Relaxed point defects in Sr2Ga2O5 (Pbca)

Each is one defect in a periodic cell, named by the atoms that it adds and removes. Nearby atoms may have rearranged, and its site needn't be the most stable one. Unless it was free, the lattice is the bulk crystal's, which may come from another functional.

One interstitial Mg atom (Ga16MgO40Sr16, charge +2), relaxed in r2SCAN:
73
Lattice="-9.6462 0 0 0 0 -9.9826 0 -10.7084 0" pbc="T T T"
Sr -9.565 -7.892 -9.98
O -2.339 -7.249 -9.857
O -2.421 -1.911 -9.814
Ga -2.279 -5.44 -9.614
Ga -2.523 -0.085 -9.641
Mg -8.814 -0.434 -9.074
O -3.818 -4.771 -8.778
O -0.9 -10.129 -8.737
O -7.73 -6.01 -8.677
O -6.893 -0.325 -8.721
O -3.929 -10.037 -8.636
O -0.908 -4.724 -8.517
O -9.453 -1.827 -7.828
Ga -5.244 -0.274 -7.716
O -4.92 -7.442 -7.556
Ga -9.264 -5.703 -7.615
Sr -7.239 -8.281 -7.495
Sr -2.431 -8.235 -7.461
Sr -7.192 -3.007 -7.519
Sr -2.477 -2.968 -7.451
O -4.846 -2.048 -7.525
O -0.073 -7.454 -7.387
Ga -4.461 -5.696 -7.262
Ga -0.538 -0.285 -7.036
O -2.874 -6.027 -6.314
O -5.657 -4.661 -6.303
O -5.881 -10.132 -6.165
O -8.836 -10.044 -6.238
O -8.6 -4.729 -6.171
O -2.033 -0.816 -6.189
Ga -7.06 -5.428 -5.307
O -7.168 -7.262 -5.157
Ga -7.4 -0.09 -5.249
O -7.324 -1.925 -5.148
Sr -4.781 -8.161 -4.997
Sr -9.631 -7.89 -4.959
Sr -0.048 -2.804 -4.994
Sr -4.842 -2.475 -5.008
O -2.324 -8.823 -4.883
O -2.496 -3.449 -4.862
Ga -2.629 -5.268 -4.661
Ga -2.224 -10.616 -4.568
O -1.075 -5.954 -3.816
O -3.77 -0.581 -3.782
O -3.994 -6.036 -3.628
O -6.854 -4.766 -3.607
O -0.792 -0.648 -3.612
O -7.607 -10.16 -3.521
Ga -5.214 -4.993 -2.715
Ga -9.258 -10.333 -2.62
Sr -7.221 -7.645 -2.586
O -9.572 -3.265 -2.631
O -4.873 -8.618 -2.519
O -4.755 -3.238 -2.488
Sr -7.225 -2.386 -2.548
Sr -2.404 -2.375 -2.478
O -0.036 -8.571 -2.404
Sr -2.416 -7.756 -2.448
Ga -0.387 -5.022 -2.382
Ga -4.332 -10.344 -2.284
O -2.726 -10.08 -1.34
O -8.798 -5.917 -1.343
O -1.883 -4.631 -1.251
O -5.537 -0.697 -1.349
O -5.822 -5.869 -1.162
O -8.586 -0.513 -1.033
Ga -6.844 -10.438 -0.555
Ga -7.363 -5.229 -0.326
O -7.161 -8.681 -0.247
O -7.304 -3.397 -0.108
Sr -0.162 -3.026 -0.124
Sr -4.789 -7.808 -0.011
Sr -4.813 -2.847 -0.038

One interstitial Mg atom (Ga16MgO40Sr16), loosely relaxed in r2SCAN:
73
Lattice="-9.6462 0 0 0 0 -9.9826 0 -10.7084 0" pbc="T T T"
O -2.287 -7.075 -9.958
Sr -4.94 -2.632 -9.952
Sr 0.001 -2.537 -9.974
O -2.498 -1.881 -9.854
Mg -0.922 -5.717 -9.716
Ga -2.648 -0.089 -9.589
O -3.912 -4.696 -8.889
O -6.661 -0.844 -8.765
O -1.141 -10.104 -8.703
O -4.003 -10.035 -8.557
O -7.409 -5.776 -8.385
O -0.444 -4.478 -8.399
Sr -7.202 -8.241 -7.556
O -4.837 -7.417 -7.597
O -0.006 -7.348 -7.6
O -9.43 -1.997 -7.591
Ga -5.203 -0.394 -7.648
Sr -2.395 -8.123 -7.543
Ga -9.036 -5.612 -7.454
Sr -7.189 -3.064 -7.509
Sr -2.356 -3.139 -7.519
Ga -4.458 -5.639 -7.36
O -4.695 -2.124 -7.375
Ga -0.403 -0.334 -7.262
O -2.767 -5.829 -6.468
O -8.822 -10.001 -6.332
O -1.899 -0.855 -6.255
O -5.905 -10.121 -6.236
O -5.583 -4.691 -6.211
O -8.53 -4.779 -5.882
Ga -7.411 -0.1 -5.354
O -7.149 -7.307 -5.181
Ga -6.929 -5.469 -5.163
Sr -4.806 -8.207 -5.076
Sr -0.07 -2.705 -5.079
O -7.268 -1.922 -5.13
O -2.314 -8.828 -4.992
Sr -9.594 -7.898 -5.037
Sr -4.768 -2.578 -4.964
O -2.44 -3.462 -4.786
Ga -2.215 -10.648 -4.703
Ga -2.606 -5.283 -4.705
O -4.038 -6.096 -3.84
O -3.747 -0.574 -3.808
O -7.639 -10.051 -3.691
O -1.091 -5.985 -3.734
O -0.847 -0.658 -3.621
O -6.729 -4.997 -3.402
Ga -9.211 -10.372 -2.762
O -9.503 -3.288 -2.668
O -4.933 -8.636 -2.642
Sr -2.466 -7.817 -2.569
Sr -7.246 -7.685 -2.587
Sr -7.165 -2.575 -2.591
O -0.08 -8.611 -2.536
Ga -5.018 -5.177 -2.456
O -4.737 -3.298 -2.447
Sr -2.375 -2.405 -2.436
Ga -4.46 -10.376 -2.35
Ga -0.349 -4.998 -2.337
O -5.711 -0.677 -1.451
O -2.966 -9.961 -1.235
O -6.071 -6.182 -1.074
O -1.696 -4.498 -1.06
O -8.706 -0.459 -1.131
O -9.025 -6.027 -1.019
Ga -3.367 -5.444 -0.613
Ga -7.055 -10.687 -0.354
Ga -7.404 -5.303 -0.195
O -7.314 -3.465 -0.207
O -7.17 -8.871 -0.083
Sr -9.619 -8.594 -0.118
Sr -4.789 -8.108 -0.066

One interstitial Mg atom (Ga16MgO40Sr16, charge +1, atomic moments summing to 0.7 μB), loosely relaxed in r2SCAN:
73
Lattice="-9.6462 0 0 0 0 -9.9826 0 -10.7084 0" pbc="T T T"
Sr -9.59 -7.967 -9.946
O -2.457 -1.897 -9.862
O -2.326 -7.232 -9.846
Ga -2.249 -5.42 -9.642
Ga -2.514 -0.069 -9.643
O -3.803 -4.756 -8.812
O -0.96 -10.12 -8.725
O -3.958 -10.031 -8.676
O -6.793 -0.555 -8.744
Mg -8.732 -0.298 -8.666
O -7.686 -5.949 -8.637
O -0.851 -4.699 -8.585
O -9.606 -1.815 -7.681
Ga -5.166 -0.328 -7.706
Ga -9.263 -5.68 -7.613
Sr -7.169 -8.176 -7.506
O -4.865 -7.409 -7.546
Sr -7.19 -3.025 -7.532
Sr -2.423 -3 -7.474
O -4.825 -2.12 -7.541
Sr -2.429 -8.219 -7.439
O -0.057 -7.429 -7.365
Ga -4.434 -5.653 -7.272
Ga -0.757 -0.196 -6.889
O -8.565 -10.13 -6.713
O -2.819 -5.935 -6.357
O -5.654 -4.665 -6.288
O -5.78 -10.152 -6.174
O -8.594 -4.699 -6.168
O -2.424 -0.87 -6.236
Ga -7.38 -0.092 -5.389
Ga -7.071 -5.424 -5.298
O -7.177 -7.258 -5.151
Sr -4.744 -2.412 -5.059
O -7.268 -1.918 -5.149
Sr -4.801 -8.161 -4.971
Sr -9.59 -8.082 -4.969
Sr -0.027 -2.768 -5.004
O -2.398 -8.775 -4.795
O -2.436 -3.465 -4.826
Ga -2.566 -5.285 -4.657
Ga -2.266 -10.609 -4.626
O -1.021 -6.004 -3.817
O -7.799 -10.049 -3.733
O -3.776 -0.57 -3.739
O -3.966 -6.034 -3.64
O -6.863 -4.815 -3.579
O -0.85 -0.656 -3.592
Ga -5.202 -5.016 -2.714
Ga -9.294 -10.36 -2.593
Sr -7.261 -7.654 -2.565
O -9.535 -3.273 -2.627
Sr -7.189 -2.431 -2.581
O -4.935 -8.606 -2.516
Sr -2.408 -7.747 -2.452
O -4.756 -3.258 -2.493
Sr -2.41 -2.397 -2.489
O -0.053 -8.593 -2.352
Ga -0.355 -5.033 -2.377
Ga -4.362 -10.324 -2.278
O -5.611 -0.692 -1.427
O -2.787 -10.008 -1.311
O -8.797 -5.965 -1.32
O -1.869 -4.628 -1.285
O -5.823 -5.899 -1.161
O -8.628 -0.485 -0.955
Ga -6.884 -10.515 -0.486
Ga -7.369 -5.236 -0.328
O -7.151 -8.745 -0.139
O -7.304 -3.406 -0.14
Sr -0.131 -2.858 -0.118
Sr -4.756 -7.852 -0.016
Sr -4.83 -2.801 -0.033

One interstitial Zn atom (Ga16O40Sr16Zn, charge +2), loosely relaxed in r2SCAN:
73
Lattice="-9.6462 0 0 0 0 -9.9826 0 -10.7084 0" pbc="T T T"
O -2.488 -1.908 -9.872
O -2.393 -7.276 -9.827
Ga -2.27 -5.457 -9.651
Ga -2.553 -0.099 -9.629
Zn -5.625 -5.826 -9.097
O -1.014 -10.138 -8.787
O -7.574 -5.703 -8.714
O -3.892 -4.769 -8.741
O -6.713 -0.712 -8.696
O -0.881 -4.698 -8.631
O -3.908 -10.085 -8.519
O -5.008 -7.206 -7.823
Ga -9.229 -5.641 -7.689
O -9.528 -2.102 -7.588
Ga -5.198 -0.361 -7.628
Sr -7.274 -8.362 -7.531
Sr -2.355 -8.322 -7.464
O -9.626 -7.412 -7.513
Sr -7.217 -2.964 -7.514
Sr -2.376 -2.884 -7.479
O -4.734 -2.114 -7.39
Ga -0.345 -0.357 -7.291
Ga -4.322 -5.621 -7.046
O -8.799 -10.032 -6.33
O -1.899 -0.728 -6.297
O -5.867 -10.094 -6.187
O -2.836 -6.189 -6.194
O -8.584 -4.774 -6.159
O -5.631 -4.685 -6.181
Ga -7.402 -0.085 -5.32
O -7.141 -7.292 -5.165
Ga -7.082 -5.458 -5.233
O -7.296 -1.919 -5.161
Sr -4.766 -8.173 -5.006
Sr -9.612 -7.892 -5
Sr -0.056 -2.778 -5.02
Sr -4.829 -2.523 -4.967
O -2.32 -8.827 -4.882
O -2.501 -3.496 -4.896
Ga -2.191 -10.642 -4.667
Ga -2.587 -5.289 -4.58
O -1.047 -5.976 -3.791
O -3.74 -0.619 -3.822
O -7.644 -10.086 -3.642
O -4.015 -6.029 -3.607
O -0.829 -0.692 -3.622
O -6.884 -4.869 -3.486
Ga -9.253 -10.364 -2.709
O -4.899 -8.644 -2.643
Sr -7.244 -7.755 -2.555
Ga -5.206 -5.009 -2.637
O -9.593 -3.29 -2.555
Sr -7.249 -2.327 -2.599
O -0.071 -8.613 -2.474
Sr -2.41 -7.759 -2.48
Sr -2.406 -2.421 -2.457
Ga -4.438 -10.403 -2.387
O -4.788 -3.251 -2.419
Ga -0.475 -5.015 -2.308
O -5.675 -0.601 -1.368
O -2.945 -9.998 -1.263
O -8.935 -6.068 -1.336
O -2.069 -4.725 -1.341
O -8.633 -0.548 -1.177
O -5.887 -5.917 -1.052
Ga -7.613 -5.112 -0.55
Ga -7.094 -10.62 -0.329
O -7.32 -3.349 -0.272
O -7.16 -8.787 -0.111
Sr -4.657 -8.403 -0.133
Sr -0.002 -8.223 -0.037
Sr -4.912 -2.568 -0.007
Sr -0.034 -2.483 -0.03

One interstitial Zn atom (Ga16O40Sr16Zn), loosely relaxed in r2SCAN:
73
Lattice="-9.6462 0 0 0 0 -9.9826 0 -10.7084 0" pbc="T T T"
Sr -9.502 -8.151 -9.932
O -2.125 -7.428 -9.949
Ga -2.118 -5.547 -9.87
Zn -4.351 -5.257 -9.935
Sr -4.96 -2.34 -9.918
O -2.478 -1.899 -9.841
Ga -2.514 -0.073 -9.623
O -0.998 -10.1 -8.781
O -6.597 -0.741 -8.715
O -7.723 -5.988 -8.613
O -0.887 -4.789 -8.628
O -3.881 -10.05 -8.527
O -5.046 -4.333 -8.45
O -9.48 -2.151 -7.702
O -4.925 -7.38 -7.617
Ga -9.289 -5.694 -7.605
Ga -5.153 -0.273 -7.559
Sr -7.241 -8.26 -7.511
Sr -2.41 -8.148 -7.493
Sr -7.088 -3.104 -7.524
Sr -2.45 -3.077 -7.478
Ga -0.324 -0.417 -7.38
O -0.063 -7.452 -7.321
Ga -4.709 -5.608 -7.155
O -4.64 -1.968 -7.218
O -8.753 -10.12 -6.411
O -2.973 -5.84 -6.411
O -1.795 -0.865 -6.275
O -5.876 -10.024 -6.145
O -8.636 -4.739 -6.12
O -5.7 -4.741 -5.857
Ga -7.384 -0.097 -5.322
O -7.217 -7.322 -5.108
Ga -7.224 -5.485 -5.135
Sr -0.062 -2.648 -5.133
O -7.246 -1.916 -5.123
O -2.36 -8.873 -4.952
Sr -9.576 -8.144 -4.951
Sr -4.774 -8.066 -5.034
Sr -4.808 -2.571 -4.909
O -2.449 -3.467 -4.821
Ga -2.231 -10.695 -4.717
Ga -2.543 -5.29 -4.682
O -0.989 -6.058 -3.906
O -3.754 -0.637 -3.816
O -7.766 -10.028 -3.699
O -3.911 -6.039 -3.602
O -0.88 -0.666 -3.591
O -6.934 -4.976 -3.377
O -9.447 -3.304 -2.814
Ga -5.2 -5.085 -2.681
Ga -9.272 -10.424 -2.637
O -4.894 -8.62 -2.649
Sr -7.217 -2.465 -2.563
Sr -7.238 -7.784 -2.53
Sr -2.365 -7.795 -2.475
Ga -0.163 -5.074 -2.506
Sr -2.343 -2.516 -2.46
Ga -4.449 -10.378 -2.397
O -0.068 -8.671 -2.355
O -4.749 -3.347 -2.326
O -5.755 -0.605 -1.492
O -8.731 -6.089 -1.365
O -1.585 -4.638 -1.405
O -2.994 -10.016 -1.254
O -8.629 -0.664 -1.156
O -5.784 -6.012 -1.06
Ga -7.101 -10.669 -0.332
Ga -7.411 -5.288 -0.304
O -7.327 -3.463 -0.231
O -7.107 -8.853 -0.107
Sr -4.677 -8.261 -0.052
Sr -0.057 -2.753 -0.077

One interstitial Zn atom (Ga16O40Sr16Zn, charge +1, atomic moments summing to 0.6 μB), loosely relaxed in r2SCAN:
73
Lattice="-9.6462 0 0 0 0 -9.9826 0 -10.7084 0" pbc="T T T"
Sr -9.603 -8.217 -9.956
O -2.314 -7.203 -9.872
O -2.493 -1.866 -9.821
Ga -2.243 -5.383 -9.661
Ga -2.661 -0.049 -9.658
O -3.804 -4.712 -8.812
O -6.524 -0.88 -8.844
O -1.227 -10.008 -8.703
O -4.016 -10.001 -8.603
O -7.624 -5.815 -8.563
O -0.845 -4.638 -8.613
Zn -8.234 -0.285 -8.198
O -9.444 -1.869 -7.668
Sr -7.204 -8.122 -7.556
O -4.876 -7.383 -7.586
Ga -9.276 -5.641 -7.648
Sr -7.124 -3.188 -7.574
Ga -5.116 -0.379 -7.626
Sr -2.444 -8.135 -7.478
O -0.046 -7.401 -7.414
Sr -2.425 -3.053 -7.418
Ga -4.438 -5.637 -7.301
O -4.715 -2.137 -7.34
Ga -0.722 -0.273 -7.215
O -8.85 -10.134 -6.383
O -2.82 -5.877 -6.361
O -5.938 -10.098 -6.265
O -5.646 -4.7 -6.256
O -2.125 -0.821 -6.225
O -8.619 -4.717 -6.137
Ga -7.086 -5.428 -5.277
Ga -7.395 -0.087 -5.297
O -7.179 -7.258 -5.164
O -7.282 -1.909 -5.139
Sr -4.808 -8.132 -5.031
Sr -9.6 -7.948 -4.971
Sr -0.031 -2.732 -5.018
O -2.34 -8.815 -4.932
Sr -4.834 -2.582 -4.932
O -2.451 -3.437 -4.804
Ga -2.286 -10.619 -4.612
Ga -2.565 -5.26 -4.641
O -1.035 -5.981 -3.79
O -3.818 -0.58 -3.805
O -7.723 -9.958 -3.713
O -3.972 -6.027 -3.656
O -0.851 -0.642 -3.662
O -6.824 -4.791 -3.579
Ga -9.268 -10.353 -2.701
Ga -5.193 -5.046 -2.66
O -4.916 -8.581 -2.626
Sr -7.261 -7.678 -2.556
O -9.549 -3.277 -2.635
Sr -2.422 -7.734 -2.463
Sr -7.212 -2.451 -2.55
Sr -2.402 -2.399 -2.456
O -0.099 -8.611 -2.412
O -4.735 -3.292 -2.419
Ga -4.457 -10.325 -2.347
Ga -0.366 -5.023 -2.319
O -5.68 -0.657 -1.465
O -2.91 -9.985 -1.323
O -8.83 -6.023 -1.284
O -1.91 -4.604 -1.307
O -5.847 -5.96 -1.155
O -8.596 -0.611 -1.249
Ga -7.032 -10.587 -0.456
Ga -7.395 -5.264 -0.335
O -7.083 -8.762 -0.214
O -7.316 -3.435 -0.188
Sr -4.745 -7.925 -0.057
Sr -0.078 -2.639 -0.1
Sr -4.878 -2.714 -0.007

One interstitial N atom (Ga16NO40Sr16, charge -3), loosely relaxed in r2SCAN:
73
Lattice="-9.6462 0 0 0 0 -9.9826 0 -10.7084 0" pbc="T T T"
Sr -9.598 -8.168 -9.96
Sr -4.983 -2.546 -9.866
Sr -9.399 -2.114 -9.888
O -2.458 -1.921 -9.927
O -2.333 -7.232 -9.787
Ga -2.235 -5.393 -9.67
Ga -2.376 -0.068 -9.566
O -0.543 -10.417 -9.146
O -5.383 -10.022 -8.996
O -7.31 -1.139 -8.928
O -3.793 -4.702 -8.837
O -7.623 -6.061 -8.655
O -0.811 -4.715 -8.666
N -2.818 -10.376 -7.785
Sr -7.142 -8.469 -7.655
Ga -9.195 -5.678 -7.698
O -4.84 -7.382 -7.542
Sr -2.385 -2.938 -7.484
O -0.053 -2.125 -7.477
Ga -4.643 -0.147 -7.529
Sr -2.334 -8.021 -7.39
O -0.001 -7.428 -7.391
Sr -7.261 -2.854 -7.436
O -4.774 -2.01 -7.357
Ga -4.445 -5.61 -7.321
Ga -0.682 -0.335 -7.301
O -8.898 -10.085 -6.43
O -2.836 -5.825 -6.35
O -5.65 -4.616 -6.344
O -8.595 -4.744 -6.181
O -5.832 -10.155 -6.138
O -1.701 -1.064 -5.83
Ga -7.036 -5.423 -5.361
Ga -7.463 -0.058 -5.414
O -7.096 -7.243 -5.197
Sr -4.785 -8.213 -5.014
Sr -9.495 -8.015 -4.978
Sr -0.1 -2.697 -4.972
O -7.322 -1.858 -5.043
Sr -4.812 -2.467 -4.934
O -2.292 -8.814 -4.815
O -2.525 -3.465 -4.728
Ga -2.573 -5.272 -4.616
Ga -2.176 -10.635 -4.506
O -7.813 -9.799 -3.881
O -0.999 -5.974 -3.844
O -3.993 -6.065 -3.671
O -6.766 -4.734 -3.672
O -3.752 -0.566 -3.704
O -0.885 -0.62 -3.337
Ga -9.186 -10.283 -2.665
Ga -5.19 -5.039 -2.672
O -4.875 -8.619 -2.591
Sr -7.226 -7.746 -2.539
O -9.578 -3.298 -2.535
Sr -7.21 -2.452 -2.504
O -0.102 -8.549 -2.411
Sr -2.407 -7.693 -2.423
O -4.737 -3.304 -2.365
Ga -0.363 -5.048 -2.307
Sr -2.375 -2.489 -2.343
Ga -4.39 -10.353 -2.21
O -5.65 -0.712 -1.453
O -8.789 -6.063 -1.366
O -2.034 -4.908 -1.448
O -8.344 -0.535 -1.4
O -5.842 -6.033 -1.223
O -2.937 -9.877 -1.117
O -7.278 -8.741 -0.28
Ga -7.378 -5.342 -0.348
Ga -6.881 -10.594 -0.186
O -7.255 -3.553 -0.208
Sr -4.749 -7.972 -0.016

One interstitial N atom (Ga16NO40Sr16, charge -1), loosely relaxed in r2SCAN:
73
Lattice="-9.6462 0 0 0 0 -9.9826 0 -10.7084 0" pbc="T T T"
Sr -9.609 -7.984 -9.917
Sr -4.894 -2.734 -9.936
O -2.485 -1.885 -9.87
O -2.304 -7.27 -9.725
Ga -2.417 -5.437 -9.658
Ga -2.576 -0.066 -9.642
O -1.046 -10.067 -8.799
O -7.877 -6.09 -8.673
O -3.797 -4.607 -8.687
O -6.715 -0.741 -8.651
O -0.961 -4.712 -8.579
O -3.935 -10.105 -8.513
O -4.964 -7.434 -7.62
Ga -9.388 -5.679 -7.604
O -9.571 -2.074 -7.646
Ga -5.207 -0.351 -7.582
Sr -7.308 -8.266 -7.494
Sr -7.251 -2.943 -7.525
Sr -2.432 -8.296 -7.428
Sr -2.413 -2.923 -7.424
O -0.124 -7.435 -7.253
Ga -4.483 -5.689 -7.343
O -4.75 -2.092 -7.294
Ga -0.379 -0.329 -7.347
O -8.801 -10.053 -6.371
O -2.914 -6.067 -6.352
O -5.764 -4.73 -6.426
O -1.873 -0.713 -6.254
O -5.897 -10.059 -6.151
O -8.675 -4.697 -6.165
Ga -7.138 -5.407 -5.327
Ga -7.427 -0.059 -5.304
Sr -4.807 -8.035 -5.054
O -7.237 -7.223 -5.076
O -7.315 -1.875 -5.123
Sr -0.073 -2.662 -5.036
Sr -0.011 -8.05 -4.862
O -2.466 -3.484 -4.877
Sr -4.925 -2.746 -4.924
O -2.416 -8.838 -4.831
Ga -2.561 -5.31 -4.717
Ga -2.3 -10.655 -4.628
O -4.031 -5.977 -3.788
O -1.07 -6.013 -3.795
O -6.697 -4.526 -3.783
O -3.814 -0.699 -3.794
O -7.849 -10.038 -3.662
O -0.931 -0.675 -3.554
O -4.976 -8.7 -2.706
Ga -5.199 -5.04 -2.687
O -9.56 -3.304 -2.664
Ga -9.362 -10.395 -2.573
Sr -7.274 -7.857 -2.515
Sr -2.419 -2.484 -2.461
Sr -7.243 -2.442 -2.518
Ga -4.499 -10.422 -2.359
Sr -2.6 -7.636 -2.35
Ga -0.334 -5.059 -2.355
O -4.745 -3.28 -2.362
O -0.191 -8.651 -2.293
O -8.697 -6.006 -1.43
O -5.739 -0.676 -1.369
O -3.036 -9.968 -1.251
N -5.873 -6.099 -1.264
O -1.829 -4.676 -1.266
O -8.661 -0.698 -1.154
O -4.396 -6.056 -0.944
Ga -7.141 -10.706 -0.295
Ga -7.326 -5.322 -0.281
O -7.253 -8.895 -0.083
O -7.317 -3.481 -0.072
Sr -4.806 -8.172 -0.005
Sr -0.098 -2.773 -0.043

One interstitial N atom (Ga16NO40Sr16, charge +1, atomic moments summing to 1.5 μB), loosely relaxed in r2SCAN:
73
Lattice="-9.6462 0 0 0 0 -9.9826 0 -10.7084 0" pbc="T T T"
O -2.462 -1.91 -9.864
O -2.348 -7.256 -9.845
Ga -2.229 -5.438 -9.655
Ga -2.53 -0.078 -9.679
O -0.884 -10.114 -8.907
O -4.112 -10.037 -8.866
O -3.769 -4.781 -8.775
O -7.629 -5.885 -8.624
O -0.836 -4.687 -8.638
O -7.24 -0.379 -8.502
Ga -9.255 -0.275 -7.825
Ga -5.309 -0.274 -7.786
Ga -9.25 -5.669 -7.667
Sr -7.21 -3.069 -7.566
O -9.576 -2.05 -7.635
O -4.889 -2.044 -7.614
Sr -2.393 -8.305 -7.493
Sr -7.222 -8.226 -7.52
O -4.879 -7.447 -7.542
Sr -2.376 -3.006 -7.545
O -0.048 -7.428 -7.448
Ga -4.412 -5.703 -7.255
N -2.599 -0.241 -6.877
O -8.785 -10.038 -6.32
O -2.819 -6.065 -6.32
O -5.622 -4.674 -6.29
O -5.815 -10.117 -6.205
O -8.617 -4.736 -6.166
O -2.323 -0.993 -5.864
Ga -7.068 -5.423 -5.319
Ga -7.354 -0.063 -5.32
O -7.168 -7.258 -5.162
O -7.261 -1.896 -5.18
Sr -0.021 -2.689 -5.066
Sr -4.78 -2.445 -5.076
Sr -4.792 -8.157 -4.989
Sr -9.621 -7.935 -4.996
O -2.456 -3.479 -4.895
O -2.354 -8.819 -4.797
Ga -2.573 -5.29 -4.67
Ga -2.31 -10.52 -4.225
O -1.041 -5.982 -3.805
O -3.981 -6.029 -3.653
O -7.626 -10.078 -3.638
O -6.87 -4.791 -3.608
O -0.825 -0.665 -3.587
O -3.888 -0.576 -3.642
Ga -9.221 -10.345 -2.667
Ga -5.22 -4.998 -2.746
Sr -7.238 -7.669 -2.569
O -9.559 -3.265 -2.646
Sr -7.202 -2.363 -2.585
O -4.907 -8.598 -2.494
O -0.06 -8.594 -2.463
O -4.761 -3.238 -2.537
Sr -2.406 -2.462 -2.488
Sr -2.439 -7.686 -2.41
Ga -0.358 -5.014 -2.365
Ga -4.493 -10.346 -2.13
O -2.766 -10.074 -1.392
O -8.802 -5.974 -1.33
O -1.933 -4.677 -1.328
O -5.823 -5.849 -1.172
O -5.698 -0.677 -1.175
O -8.629 -0.605 -1.19
Ga -7.144 -10.563 -0.334
Ga -7.391 -5.217 -0.349
O -7.19 -8.734 -0.183
O -7.286 -3.387 -0.169
Sr -4.804 -2.891 -0.069
Sr -0.052 -2.67 -0.124
Sr -9.594 -8.044 -0.035
Sr -4.834 -7.811 -0.008

One interstitial N atom (Ga16NO40Sr16, charge +3), loosely relaxed in r2SCAN:
73
Lattice="-9.6462 0 0 0 0 -9.9826 0 -10.7084 0" pbc="T T T"
O -7.107 -9.412 -9.958
O -7.261 -3.469 -9.956
Sr -9.602 -8.063 -9.873
Sr -4.733 -7.894 -9.891
Sr -4.792 -2.732 -9.926
Sr -9.566 -2.305 -9.926
O -2.415 -1.821 -9.89
O -2.319 -7.26 -9.756
Ga -2.498 -0.001 -9.668
Ga -2.229 -5.416 -9.631
O -7.098 -0.731 -9.154
N -7.279 -10.248 -8.936
O -0.924 -10.115 -8.819
O -3.78 -4.752 -8.792
O -3.936 -9.998 -8.676
O -7.716 -6.251 -8.719
O -0.769 -4.643 -8.716
Ga -9.24 -5.676 -7.713
Sr -2.411 -8.196 -7.394
O -4.863 -7.422 -7.438
O -0.089 -7.408 -7.366
Sr -2.353 -3.087 -7.406
Sr -7.175 -2.877 -7.418
O -4.718 -2.033 -7.375
O -0.019 -2.009 -7.372
Sr -7.217 -8.221 -7.318
Ga -4.391 -5.655 -7.258
Ga -4.399 -0.267 -7.2
Ga -0.481 -0.257 -7.215
O -2.373 -0.304 -6.496
O -2.746 -5.847 -6.362
O -8.529 -4.725 -6.256
O -5.629 -4.633 -6.329
O -5.768 -10.169 -6.168
O -8.834 -10.057 -6.213
Ga -7.017 -5.409 -5.362
Ga -7.356 -0.113 -5.3
O -7.18 -7.231 -5.134
Sr -0.041 -7.844 -4.993
O -7.274 -1.916 -5.015
Sr -4.842 -8.202 -4.859
Sr -9.622 -2.897 -4.911
Sr -4.84 -2.628 -4.866
O -2.461 -3.425 -4.803
Ga -2.297 -10.525 -4.677
O -2.392 -8.695 -4.728
Ga -2.559 -5.264 -4.629
O -0.953 -5.852 -3.81
O -0.872 -0.649 -3.834
O -3.786 -0.539 -3.846
O -3.967 -6.125 -3.65
O -7.624 -9.97 -3.631
O -6.782 -4.864 -3.606
Ga -9.397 -10.324 -2.825
Sr -7.399 -7.328 -2.705
Ga -5.135 -5.104 -2.628
O -0.018 -8.565 -2.405
Sr -2.291 -7.573 -2.361
O -4.708 -3.369 -2.387
O -9.617 -3.22 -2.42
Sr -7.214 -2.663 -2.441
Sr -2.389 -2.46 -2.434
Ga -4.259 -10.449 -2.26
O -5.463 -8.971 -2.257
Ga -0.423 -4.972 -2.218
Ga -6.861 -10.344 -1.826
O -5.539 -0.886 -1.566
O -8.492 -0.547 -1.501
O -2.107 -4.893 -1.41
O -2.798 -9.868 -1.328
O -8.824 -5.957 -1.28
O -5.878 -6.017 -1.151
Ga -7.385 -5.272 -0.246

One interstitial N atom (Ga16NO40Sr16, charge +5), loosely relaxed in r2SCAN:
73
Lattice="-9.6462 0 0 0 0 -9.9826 0 -10.7084 0" pbc="T T T"
Sr -9.557 -2.439 -9.953
O -2.417 -1.881 -9.926
O -2.354 -7.272 -9.693
Ga -2.255 -5.46 -9.6
Ga -2.51 -0.085 -9.578
N -6.494 -6.07 -9.188
O -7.597 -5.586 -8.873
O -0.943 -10.191 -8.718
O -3.753 -4.664 -8.718
O -0.839 -4.69 -8.603
O -3.888 -10.013 -8.464
O -6.895 -0.478 -8.514
O -5.765 -6.649 -8.265
Ga -5.202 -0.353 -7.697
O -4.765 -2.121 -7.579
Sr -7.372 -8.671 -7.491
Ga -9.449 -5.653 -7.482
Sr -2.338 -2.84 -7.548
O -9.519 -2.146 -7.501
O -9.553 -7.435 -7.447
Sr -7.196 -2.901 -7.449
Sr -2.205 -8.45 -7.348
Ga -4.452 -5.364 -7.2
Ga -0.36 -0.416 -7.198
O -3.263 -6.431 -6.328
O -8.852 -10.101 -6.177
O -1.959 -0.723 -6.228
O -5.797 -10.208 -6.116
O -8.547 -4.806 -6.13
O -5.659 -4.61 -6.048
Ga -7.381 -0.14 -5.284
O -7.062 -7.352 -5.178
Ga -7.074 -5.546 -5.227
O -2.516 -3.635 -5.082
Sr -4.643 -2.231 -5.143
O -7.227 -1.966 -5.142
Sr -0.014 -2.845 -4.98
Sr -4.737 -8.305 -4.902
Sr -9.519 -7.978 -4.887
O -2.243 -8.831 -4.802
Ga -2.636 -5.433 -4.828
Ga -2.103 -10.637 -4.572
O -1.099 -6.017 -3.956
O -3.964 -6.105 -3.656
O -3.655 -0.55 -3.676
O -7.561 -10.202 -3.562
O -0.758 -0.79 -3.56
O -6.841 -5.122 -3.276
Ga -5.013 -4.804 -3.099
Ga -9.232 -10.392 -2.659
O -4.75 -3.126 -2.645
Sr -7.034 -1.903 -2.636
O -4.854 -8.608 -2.51
O -0.035 -8.647 -2.47
Sr -7.212 -7.852 -2.472
Sr -2.384 -7.789 -2.468
O -9.316 -3.583 -2.508
Ga -0.651 -5.189 -2.367
Sr -2.342 -2.413 -2.42
Ga -4.328 -10.349 -2.218
Ga -7.856 -4.619 -1.651
O -8.925 -6.107 -1.467
O -2.139 -4.773 -1.355
O -2.829 -9.899 -1.168
O -5.549 -0.541 -1.151
O -8.575 -0.512 -1.117
O -7.204 -3.365 -0.539
O -6.041 -6.026 -0.376
Ga -7.062 -10.546 -0.249
O -7.142 -8.711 -0.058
Sr -4.59 -8.272 -0.052
Sr -4.821 -2.787 -0.067
Sr -0.024 -8.21 -0.05
